Relaxed structures: R3c BiAlO3(11-20) on P63/mmc WS2(0001)

2 cells of BiAlO3(11-20) on 10 of WS2(0001), with [1-10-1] along [1-100]; the film is strained by +4.4% and +1.7% in the plane and −1.6% along its normal. The learned potential PET-MAD placed the film on the substrate, for up to three pairs of terminations. DFT then relaxed up to 6 Å on each side of the interface, with the rest of the substrate held and the rest of the film rigid, and the same atoms of each slab alone.

The interface (28 Al, 28 Bi, 84 O, 80 S and 40 W atoms), relaxed in r2SCAN+rVV10:
260
Lattice="0 5.4861 0 -15.837 0 0 0 0 56" pbc="T T F"
S -14.252 0.913 6.741
S -11.085 0.913 6.741
S -7.917 0.913 6.741
S -4.75 0.913 6.741
S -1.582 0.913 6.741
S -12.668 3.656 6.741
S -9.501 3.656 6.741
S -6.334 3.656 6.741
S -3.166 3.656 6.741
S 0.001 3.656 6.741
W -12.67 1.827 8.302
W -9.503 1.827 8.302
W -6.335 1.827 8.302
W -3.168 1.827 8.302
W -0.001 1.827 8.302
W -14.254 4.57 8.302
W -11.086 4.57 8.302
W -7.919 4.57 8.302
W -4.752 4.57 8.302
W -1.584 4.57 8.302
S -14.253 0.914 9.865
S -11.086 0.914 9.865
S -7.918 0.914 9.865
S -4.751 0.914 9.865
S -1.584 0.914 9.865
S -12.669 3.657 9.865
S -9.502 3.657 9.865
S -6.335 3.657 9.865
S -3.167 3.657 9.865
S 0 3.657 9.865
S -12.67 1.829 12.917
S -9.502 1.829 12.917
S -6.335 1.829 12.917
S -3.167 1.829 12.917
S 0 1.829 12.917
S -14.253 4.572 12.917
S -11.086 4.572 12.917
S -7.918 4.572 12.917
S -4.751 4.572 12.917
S -1.584 4.572 12.917
W -14.253 0.914 14.479
W -11.086 0.914 14.479
W -7.918 0.914 14.479
W -4.751 0.914 14.479
W -1.584 0.914 14.479
W -12.67 3.657 14.479
W -9.502 3.657 14.479
W -6.335 3.657 14.479
W -3.167 3.657 14.479
W 0 3.657 14.479
S -12.67 1.829 16.041
S -9.502 1.829 16.041
S -6.335 1.829 16.041
S -3.167 1.829 16.041
S 0 1.829 16.041
S -14.253 4.572 16.041
S -11.086 4.572 16.041
S -7.918 4.572 16.041
S -4.751 4.572 16.041
S -1.584 4.572 16.041
S -14.253 0.914 19.127
S -11.086 0.914 19.127
S -7.918 0.914 19.127
S -4.751 0.914 19.127
S -1.584 0.914 19.127
S -12.67 3.657 19.127
S -9.502 3.657 19.127
S -6.335 3.657 19.127
S -3.167 3.657 19.127
S 0 3.657 19.127
W -12.67 1.829 20.689
W -9.502 1.829 20.689
W -6.335 1.829 20.689
W -3.167 1.829 20.689
W 0 1.829 20.689
W -14.253 4.572 20.689
W -11.086 4.572 20.689
W -7.918 4.572 20.689
W -4.751 4.572 20.689
W -1.584 4.572 20.689
S -14.253 0.914 22.251
S -11.086 0.914 22.251
S -7.918 0.914 22.251
S -4.751 0.914 22.251
S -1.584 0.914 22.251
S -12.67 3.657 22.251
S -9.502 3.657 22.251
S -6.335 3.657 22.251
S -3.167 3.657 22.251
S 0 3.657 22.251
S -12.681 0.001 25.344
S -9.516 0.002 25.32
S -11.099 2.738 25.339
S -7.934 2.734 25.311
S -4.752 2.714 25.299
S -1.579 2.709 25.328
S -15.835 5.471 25.327
S -6.345 5.475 25.288
S -3.161 5.473 25.299
S -14.255 2.726 25.355
W -4.755 4.555 26.838
W -12.669 1.819 26.916
W -9.503 1.825 26.889
W -6.344 1.811 26.861
W -3.177 1.803 26.879
W -0.008 1.8 26.908
W -1.594 4.546 26.868
W -14.262 4.563 26.902
W -11.088 4.575 26.89
W -7.921 4.568 26.864
S -7.91 2.749 28.435
S -4.771 2.74 28.415
S -0.037 5.445 28.444
S -6.317 5.46 28.406
S -3.184 5.452 28.431
S -14.262 2.736 28.468
S -1.604 2.724 28.454
S -11.071 2.758 28.452
S -12.674 5.47 28.473
S -9.491 5.48 28.452
O -15.126 0.932 30.883
O -7.286 0.925 30.859
O -3.778 1.675 31.138
O -11.723 1.632 31.151
Bi -5.909 2.218 31.737
Bi -13.803 2.245 31.784
O -9.72 0.245 32.009
O -1.778 0.264 31.969
Bi -10.04 2.624 32.079
Bi -2.098 2.653 32.073
Al -7.994 0.274 32.321
Al -0.055 0.291 32.326
Al -11.508 0.266 32.441
Al -3.566 0.291 32.411
O -5.36 0.32 32.59
O -13.293 0.33 32.653
O -7.742 1.742 33.349
O -11.32 4.119 33.255
O -3.376 4.155 33.265
O -15.69 1.766 33.351
O -15.573 4.489 33.536
O -7.644 4.47 33.514
O -11.133 1.567 33.693
O -3.209 1.58 33.679
Al -7.64 2.92 34.74
O -13.52 3.128 34.669
O -5.594 3.136 34.652
Al -15.572 2.927 34.752
Al -11.636 2.968 34.796
Al -3.71 2.975 34.793
Bi -13.797 5.356 34.792
Bi -5.873 5.355 34.757
O -9.532 3.148 35.039
Bi -9.654 5.351 34.976
Bi -1.754 5.362 34.965
O -1.624 3.155 35.053
O -11.561 4.602 35.907
O -3.657 4.609 35.906
O -15.323 1.6 36.058
O -7.4 1.609 36.059
O -7.48 4.374 36.14
O -15.399 4.355 36.16
O -11.604 1.857 36.306
O -3.689 1.861 36.303
O -9.555 0.39 37.242
O -1.636 0.39 37.242
Al -15.599 0.232 37.424
Al -11.639 0.232 37.435
Al -7.68 0.232 37.424
Al -3.721 0.232 37.435
Bi -13.825 2.682 37.427
Bi -9.867 2.682 37.43
Bi -5.907 2.682 37.427
Bi -1.948 2.682 37.43
O -13.514 0.392 37.613
O -5.595 0.392 37.613
O -15.556 1.824 38.594
O -7.637 1.824 38.594
O -11.337 4.32 38.665
O -3.418 4.32 38.665
O -11.336 1.578 38.826
O -3.418 1.578 38.826
O -15.555 4.564 38.897
O -7.637 4.564 38.897
O -13.514 3.133 39.874
O -5.596 3.133 39.874
Al -15.599 2.975 40.068
Al -11.64 2.975 40.056
Al -7.68 2.975 40.068
Al -3.721 2.975 40.056
Bi -13.826 5.425 40.062
Bi -9.866 5.425 40.059
Bi -5.907 5.425 40.062
Bi -1.948 5.425 40.059
O -9.555 3.135 40.245
O -1.636 3.135 40.245
O -11.597 4.567 41.227
O -3.678 4.567 41.227
O -15.296 1.577 41.297
O -7.378 1.577 41.297
O -11.596 1.821 41.529
O -3.678 1.821 41.529
O -15.296 4.321 41.458
O -7.377 4.321 41.458
O -9.555 0.39 42.506
O -1.636 0.39 42.506
Al -15.599 0.232 42.689
Al -11.639 0.232 42.7
Al -7.68 0.232 42.689
Al -3.721 0.232 42.7
Bi -13.825 2.682 42.692
Bi -9.867 2.682 42.694
Bi -5.907 2.682 42.692
Bi -1.948 2.682 42.694
O -13.514 0.392 42.877
O -5.595 0.392 42.877
O -15.556 1.824 43.859
O -7.637 1.824 43.859
O -11.435 4.362 43.961
O -3.516 4.362 43.961
O -11.353 1.593 44.075
O -3.434 1.593 44.075
O -15.518 4.577 44.196
O -7.599 4.577 44.196
O -13.473 3.136 45.08
O -5.554 3.136 45.08
Bi -13.627 5.34 45.15
Bi -5.709 5.34 45.15
Al -15.606 2.971 45.329
Al -7.687 2.971 45.329
Bi -9.843 5.365 45.343
Bi -1.924 5.365 45.343
Al -11.586 2.916 45.392
Al -3.668 2.916 45.392
O -9.564 3.134 45.447
O -1.645 3.134 45.447
O -15.105 1.592 46.46
O -7.186 1.592 46.46
O -11.608 4.488 46.58
O -3.689 4.488 46.58
O -11.703 1.759 46.815
O -3.785 1.759 46.815
O -15.255 4.149 46.835
O -7.336 4.149 46.835
O -9.321 0.305 47.515
O -1.402 0.305 47.515
Al -15.453 0.271 47.695
Al -7.534 0.271 47.695
Al -11.941 0.261 47.81
Al -4.023 0.261 47.81
Bi -13.995 2.621 48.044
Bi -6.077 2.621 48.044
O -13.667 0.258 48.126
O -5.749 0.258 48.126
Bi -9.869 2.147 48.461
Bi -1.95 2.147 48.461
O -15.664 1.618 49.015
O -7.745 1.618 49.015
O -11.196 0.799 49.302
O -3.278 0.799 49.302

The strained slab of R3c BiAlO3(11-20) alone (28 Al, 28 Bi and 84 O atoms), relaxed in r2SCAN+rVV10:
140
Lattice="0 5.4861 0 -15.837 0 0 0 0 32" pbc="T T F"
O -15.155 0.829 6.764
O -7.237 0.829 6.764
O -11.698 1.637 7.069
O -3.779 1.636 7.069
Bi -13.832 2.159 7.633
Bi -5.914 2.159 7.633
O -9.709 0.237 7.956
O -1.79 0.237 7.956
Bi -10.042 2.623 8.046
Bi -2.124 2.623 8.046
Al -7.979 0.252 8.245
Al -0.061 0.252 8.245
Al -11.495 0.265 8.373
Al -3.576 0.265 8.373
O -13.28 0.304 8.554
O -5.361 0.304 8.555
O -11.314 4.125 9.215
O -3.395 4.125 9.215
O -15.643 1.736 9.262
O -7.724 1.736 9.262
O -15.559 4.467 9.467
O -7.64 4.467 9.467
O -11.143 1.564 9.632
O -3.224 1.564 9.632
O -13.522 3.125 10.622
O -5.603 3.124 10.622
Al -15.545 2.906 10.671
Al -7.627 2.906 10.671
Al -11.646 2.963 10.742
Al -3.727 2.963 10.742
Bi -13.8 5.351 10.712
Bi -5.881 5.35 10.712
Bi -9.65 5.332 10.912
Bi -1.731 5.332 10.912
O -9.52 3.131 10.973
O -1.602 3.131 10.973
O -11.555 4.59 11.856
O -3.636 4.59 11.856
O -15.314 1.594 11.993
O -7.395 1.594 11.993
O -15.402 4.364 12.091
O -7.484 4.364 12.091
O -11.605 1.853 12.249
O -3.686 1.853 12.249
O -9.551 0.387 13.181
O -1.632 0.387 13.181
Al -15.595 0.229 13.364
Al -11.635 0.228 13.375
Al -7.676 0.229 13.364
Al -3.717 0.228 13.375
Bi -13.821 2.679 13.367
Bi -9.863 2.679 13.37
Bi -5.903 2.679 13.367
Bi -1.944 2.679 13.37
O -13.51 0.388 13.552
O -5.591 0.388 13.552
O -15.551 1.821 14.534
O -7.633 1.821 14.534
O -11.333 4.317 14.605
O -3.414 4.317 14.605
O -11.332 1.575 14.765
O -3.414 1.575 14.765
O -15.551 4.561 14.836
O -7.633 4.561 14.836
O -13.51 3.13 15.814
O -5.591 3.13 15.814
Al -15.595 2.972 16.007
Al -11.636 2.972 15.996
Al -7.676 2.972 16.007
Al -3.717 2.972 15.996
Bi -13.822 5.422 16.002
Bi -9.862 5.422 15.999
Bi -5.903 5.422 16.002
Bi -1.944 5.422 15.999
O -9.55 3.131 16.185
O -1.632 3.131 16.185
O -15.292 1.574 17.237
O -7.373 1.574 17.237
O -11.592 4.564 17.166
O -3.674 4.564 17.166
O -15.291 4.318 17.398
O -7.373 4.318 17.398
O -11.592 1.818 17.469
O -3.673 1.818 17.469
O -9.551 0.387 18.446
O -1.632 0.387 18.446
Al -15.595 0.229 18.628
Al -11.635 0.228 18.64
Al -7.676 0.229 18.628
Al -3.717 0.228 18.64
Bi -13.821 2.679 18.631
Bi -9.863 2.679 18.634
Bi -5.903 2.679 18.631
Bi -1.944 2.679 18.634
O -13.51 0.388 18.817
O -5.591 0.388 18.817
O -15.551 1.821 19.799
O -7.633 1.821 19.799
O -11.431 4.359 19.901
O -3.512 4.359 19.901
O -11.349 1.59 20.015
O -3.43 1.59 20.015
O -15.513 4.574 20.135
O -7.595 4.574 20.135
O -13.468 3.133 21.02
O -5.55 3.133 21.02
Bi -13.623 5.337 21.09
Bi -5.704 5.337 21.09
Al -11.582 2.913 21.332
Al -3.664 2.913 21.332
Al -15.602 2.967 21.269
Al -7.683 2.967 21.269
Bi -9.839 5.362 21.282
Bi -1.92 5.362 21.282
O -9.56 3.13 21.386
O -1.641 3.13 21.386
O -15.101 1.589 22.399
O -7.182 1.589 22.399
O -11.603 4.485 22.52
O -3.685 4.485 22.52
O -11.699 1.755 22.755
O -3.781 1.755 22.755
O -15.25 4.146 22.775
O -7.332 4.146 22.775
O -9.317 0.301 23.454
O -1.398 0.301 23.454
Al -15.449 0.267 23.634
Al -7.53 0.267 23.634
Al -11.937 0.258 23.75
Al -4.018 0.258 23.75
Bi -13.991 2.617 23.984
Bi -6.073 2.617 23.984
O -13.663 0.255 24.066
O -5.744 0.255 24.066
Bi -9.864 2.143 24.401
Bi -1.946 2.143 24.401
O -15.659 1.615 24.955
O -7.741 1.615 24.955
O -11.192 0.796 25.241
O -3.274 0.796 25.241

The interface (28 Al, 28 Bi, 84 O, 80 S and 40 W atoms), relaxed in r2SCAN+rVV10:
260
Lattice="0 5.4861 0 -15.837 0 0 0 0 56" pbc="T T F"
S -14.252 0.913 6.714
S -11.085 0.913 6.714
S -7.917 0.913 6.714
S -4.75 0.913 6.714
S -1.582 0.913 6.714
S -12.668 3.656 6.714
S -9.501 3.656 6.714
S -6.334 3.656 6.714
S -3.166 3.656 6.714
S 0.001 3.656 6.714
W -12.67 1.827 8.276
W -9.503 1.827 8.276
W -6.335 1.827 8.276
W -3.168 1.827 8.276
W -0.001 1.827 8.276
W -14.254 4.57 8.276
W -11.086 4.57 8.276
W -7.919 4.57 8.276
W -4.752 4.57 8.276
W -1.584 4.57 8.276
S -14.253 0.914 9.838
S -11.086 0.914 9.838
S -7.918 0.914 9.838
S -4.751 0.914 9.838
S -1.584 0.914 9.838
S -12.669 3.657 9.838
S -9.502 3.657 9.838
S -6.335 3.657 9.838
S -3.167 3.657 9.838
S 0 3.657 9.838
S -12.67 1.829 12.891
S -9.502 1.829 12.891
S -6.335 1.829 12.891
S -3.167 1.829 12.891
S 0 1.829 12.891
S -14.253 4.572 12.891
S -11.086 4.572 12.891
S -7.918 4.572 12.891
S -4.751 4.572 12.891
S -1.584 4.572 12.891
W -14.253 0.914 14.453
W -11.086 0.914 14.453
W -7.918 0.914 14.453
W -4.751 0.914 14.453
W -1.584 0.914 14.453
W -12.67 3.657 14.453
W -9.502 3.657 14.453
W -6.335 3.657 14.453
W -3.167 3.657 14.453
W 0 3.657 14.453
S -12.67 1.829 16.015
S -9.502 1.829 16.015
S -6.335 1.829 16.015
S -3.167 1.829 16.015
S 0 1.829 16.015
S -14.253 4.572 16.015
S -11.086 4.572 16.015
S -7.918 4.572 16.015
S -4.751 4.572 16.015
S -1.584 4.572 16.015
S -14.253 0.914 19.101
S -11.086 0.914 19.101
S -7.918 0.914 19.101
S -4.751 0.914 19.101
S -1.584 0.914 19.101
S -12.67 3.657 19.101
S -9.502 3.657 19.101
S -6.335 3.657 19.101
S -3.167 3.657 19.101
S 0 3.657 19.101
W -12.67 1.829 20.663
W -9.502 1.829 20.663
W -6.335 1.829 20.663
W -3.167 1.829 20.663
W 0 1.829 20.663
W -14.253 4.572 20.663
W -11.086 4.572 20.663
W -7.918 4.572 20.663
W -4.751 4.572 20.663
W -1.584 4.572 20.663
S -14.253 0.914 22.224
S -11.086 0.914 22.224
S -7.918 0.914 22.224
S -4.751 0.914 22.224
S -1.584 0.914 22.224
S -12.67 3.657 22.224
S -9.502 3.657 22.224
S -6.335 3.657 22.224
S -3.167 3.657 22.224
S 0 3.657 22.224
S -12.639 0.003 25.309
S -14.228 2.737 25.328
S -11.046 2.735 25.318
S -7.875 2.722 25.337
S -15.817 5.484 25.331
S -9.456 5.485 25.317
S -6.292 5.473 25.339
S -4.712 2.721 25.366
S -1.558 2.729 25.352
S -3.135 5.481 25.356
W -15.802 1.819 26.903
W -12.633 1.825 26.88
W -9.466 1.818 26.894
W -6.309 1.805 26.917
W -3.125 1.812 26.933
W -14.219 4.578 26.877
W -11.049 4.577 26.864
W -7.886 4.555 26.885
W -4.718 4.561 26.911
W -1.547 4.561 26.905
S -14.212 2.759 28.44
S -11.05 2.765 28.428
S -12.627 5.476 28.434
S -7.898 2.735 28.469
S -4.726 2.729 28.472
S -1.529 2.74 28.476
S -15.796 5.473 28.462
S -9.47 5.472 28.451
S -6.316 5.45 28.46
S -3.129 5.462 28.488
O -14.292 0.949 30.934
O -10.939 1.189 30.893
O -6.358 1.275 31.014
O -2.859 1.931 31.112
Bi -12.703 2.189 31.372
Bi -4.831 2.553 31.631
O -0.911 0.177 31.916
O -8.718 0.184 32.225
Bi -1.056 3.399 32.215
Al -15.003 0.351 32.4
Al -6.941 0.45 32.428
Al -2.613 0.655 32.415
Al -10.587 0.503 32.488
Bi -8.745 3.459 32.604
O -4.413 0.715 32.741
O -12.445 0.631 32.827
O -14.952 4.277 33.301
O -6.737 4.336 33.269
O -2.509 4.463 33.436
O -10.49 4.446 33.508
O -10.285 1.879 33.638
O -2.185 1.914 33.636
O -14.809 1.564 33.753
O -6.735 1.621 33.77
O -4.651 3.01 34.748
O -12.694 3.021 34.779
Al -14.659 3.259 34.833
Al -6.571 3.265 34.833
Bi -12.892 0.794 34.934
Bi -4.865 0.792 34.941
Al -10.88 3.234 34.863
O -8.483 3.152 34.922
Al -2.778 3.241 34.883
Bi -8.791 0.907 35.049
Bi -0.848 0.846 35.091
O -0.69 3.084 35.236
O -2.768 1.648 36.1
O -10.591 1.738 36.141
O -14.396 4.62 36.129
O -6.441 4.611 36.131
O -14.467 1.865 36.32
O -6.523 1.879 36.316
O -10.661 4.419 36.318
O -2.759 4.408 36.34
O -8.642 0.332 37.359
O -0.723 0.332 37.359
Al -14.686 0.49 37.542
Al -6.768 0.49 37.542
Bi -12.913 3.526 37.545
Bi -8.954 3.526 37.548
Bi -4.994 3.526 37.545
Bi -1.035 3.526 37.548
Al -10.726 0.49 37.553
Al -2.808 0.49 37.553
O -12.601 0.33 37.73
O -4.682 0.33 37.73
O -14.643 4.383 38.712
O -6.724 4.383 38.712
O -10.424 1.888 38.783
O -2.505 1.888 38.783
O -10.424 4.63 38.944
O -2.505 4.63 38.944
O -14.642 1.643 39.014
O -6.724 1.643 39.014
O -12.601 3.074 39.992
O -4.683 3.074 39.992
Bi -12.913 0.782 40.18
Bi -8.953 0.782 40.177
Bi -4.994 0.782 40.18
Bi -1.035 0.782 40.177
Al -14.686 3.233 40.185
Al -10.727 3.233 40.174
Al -6.767 3.233 40.185
Al -2.808 3.233 40.174
O -8.642 3.073 40.363
O -0.723 3.073 40.363
O -10.684 1.64 41.344
O -2.765 1.64 41.344
O -14.383 4.631 41.415
O -6.465 4.631 41.415
O -14.383 1.887 41.576
O -6.464 1.887 41.576
O -10.683 4.386 41.647
O -2.765 4.386 41.647
O -8.642 0.332 42.624
O -0.723 0.332 42.624
Al -14.686 0.49 42.807
Al -10.726 0.49 42.818
Al -6.768 0.49 42.807
Al -2.808 0.49 42.818
Bi -12.913 3.526 42.809
Bi -8.954 3.526 42.812
Bi -4.994 3.526 42.809
Bi -1.035 3.526 42.812
O -12.601 0.33 42.995
O -4.682 0.33 42.995
O -14.643 4.383 43.977
O -6.724 4.383 43.977
O -10.478 1.829 44.077
O -2.559 1.829 44.077
O -10.404 4.608 44.231
O -2.485 4.608 44.231
O -14.649 1.648 44.267
O -6.731 1.648 44.267
O -12.532 3.119 45.115
O -4.614 3.119 45.115
Bi -12.689 0.902 45.252
Bi -4.771 0.902 45.252
Bi -8.882 0.805 45.414
Bi -0.964 0.805 45.414
Al -14.704 3.266 45.467
Al -6.786 3.266 45.467
Al -10.678 3.307 45.565
Al -2.76 3.307 45.565
O -8.654 3.02 45.662
O -0.735 3.02 45.662
O -10.82 1.66 46.665
O -2.901 1.66 46.665
O -14.06 1.97 46.699
O -6.141 1.97 46.699
O -14.397 4.514 46.89
O -6.479 4.514 46.89
O -10.939 4.377 47.066
O -3.02 4.377 47.066
O -8.358 0.724 47.619
O -0.439 0.724 47.619
Al -14.495 0.721 47.919
Al -6.576 0.721 47.919
Al -11.095 0.425 47.987
Al -3.176 0.425 47.987
Bi -13.035 3.415 48.16
Bi -5.117 3.415 48.16
O -12.83 0.238 48.464
O -4.911 0.238 48.464
Bi -8.924 2.489 48.661
Bi -1.005 2.489 48.661
O -14.765 2.076 49.186
O -6.847 2.076 49.186
O -10.308 1.112 49.384
O -2.389 1.112 49.384

The strained slab of R3c BiAlO3(11-20) alone (28 Al, 28 Bi and 84 O atoms), relaxed in r2SCAN+rVV10:
140
Lattice="0 5.4861 0 -15.837 0 0 0 0 32" pbc="T T F"
O -10.894 1.049 6.724
O -2.973 1.042 6.721
O -14.268 0.907 6.772
O -6.347 0.894 6.77
Bi -12.627 2.105 7.076
Bi -4.708 2.096 7.07
O -8.689 0.154 8.173
O -0.766 0.156 8.176
Al -14.792 0.366 8.339
Al -6.881 0.364 8.336
Al -10.566 0.476 8.37
Al -2.643 0.477 8.369
Bi -8.728 3.445 8.515
Bi -0.806 3.447 8.515
O -12.448 0.681 8.684
O -4.522 0.684 8.685
O -14.652 4.276 9.212
O -6.737 4.277 9.211
O -10.506 4.425 9.398
O -2.583 4.427 9.401
O -10.283 1.847 9.531
O -2.36 1.849 9.53
O -14.689 1.575 9.685
O -6.771 1.575 9.681
Bi -12.836 0.798 10.824
Bi -4.918 0.798 10.821
O -12.622 3.013 10.769
O -4.705 3.013 10.768
O -8.524 3.146 10.829
O -0.603 3.147 10.832
Al -10.809 3.223 10.783
Al -2.891 3.223 10.783
Al -14.516 3.253 10.767
Al -6.599 3.253 10.765
Bi -8.786 0.868 10.941
Bi -0.868 0.868 10.94
O -10.568 1.738 12.049
O -2.652 1.736 12.047
O -14.373 4.631 12.044
O -6.456 4.629 12.045
O -14.475 1.896 12.232
O -6.559 1.895 12.229
O -10.634 4.433 12.226
O -2.716 4.431 12.227
O -8.627 0.346 13.263
O -0.709 0.346 13.263
Al -14.672 0.504 13.445
Al -6.753 0.504 13.445
Bi -12.898 3.54 13.448
Bi -4.979 3.54 13.448
Al -10.712 0.504 13.457
Al -2.793 0.504 13.457
Bi -8.939 3.54 13.451
Bi -1.021 3.54 13.451
O -12.586 0.345 13.634
O -4.668 0.345 13.634
O -14.628 4.398 14.615
O -6.71 4.398 14.615
O -10.409 1.902 14.686
O -2.491 1.902 14.686
O -10.409 4.644 14.847
O -2.49 4.644 14.847
O -14.628 1.658 14.918
O -6.709 1.658 14.918
O -12.586 3.089 15.895
O -4.668 3.089 15.895
Bi -12.898 0.797 16.083
Bi -8.939 0.797 16.081
Bi -4.98 0.797 16.083
Bi -1.02 0.797 16.081
Al -14.671 3.248 16.089
Al -10.712 3.247 16.078
Al -6.753 3.248 16.089
Al -2.794 3.247 16.078
O -8.627 3.088 16.266
O -0.709 3.088 16.266
O -10.669 1.655 17.248
O -2.75 1.655 17.248
O -14.369 4.646 17.319
O -6.45 4.646 17.319
O -14.368 1.901 17.479
O -6.45 1.901 17.479
O -10.669 4.401 17.55
O -2.75 4.401 17.55
O -8.627 0.346 18.527
O -0.709 0.346 18.527
Al -14.672 0.504 18.71
Al -10.712 0.505 18.721
Al -6.753 0.504 18.71
Al -2.793 0.505 18.721
Bi -12.898 3.54 18.713
Bi -8.939 3.54 18.716
Bi -4.979 3.54 18.713
Bi -1.021 3.54 18.716
O -12.586 0.345 18.899
O -4.668 0.345 18.899
O -14.628 4.398 19.88
O -6.71 4.398 19.88
O -10.463 1.844 19.98
O -2.545 1.844 19.98
O -10.389 4.623 20.134
O -2.471 4.623 20.134
O -14.635 1.662 20.171
O -6.716 1.662 20.171
O -12.518 3.133 21.019
O -4.599 3.133 21.019
Bi -12.675 0.916 21.155
Bi -4.756 0.916 21.155
Bi -8.868 0.82 21.317
Bi -0.949 0.82 21.317
Al -14.69 3.281 21.371
Al -6.771 3.281 21.371
Al -10.664 3.322 21.468
Al -2.745 3.322 21.468
O -8.639 3.035 21.566
O -0.721 3.035 21.566
O -10.805 1.674 22.568
O -2.887 1.674 22.568
O -14.045 1.985 22.602
O -6.127 1.985 22.602
O -14.383 4.529 22.793
O -6.464 4.529 22.793
O -10.924 4.391 22.969
O -3.006 4.391 22.969
O -8.343 0.738 23.522
O -0.425 0.738 23.522
Al -14.48 0.736 23.822
Al -6.562 0.736 23.822
Al -11.081 0.44 23.89
Al -3.162 0.44 23.89
Bi -13.021 3.43 24.064
Bi -5.102 3.43 24.064
O -12.815 0.253 24.367
O -4.897 0.253 24.367
Bi -8.909 2.504 24.565
Bi -0.991 2.504 24.565
O -14.751 2.091 25.089
O -6.832 2.091 25.089
O -10.293 1.127 25.288
O -2.375 1.127 25.288
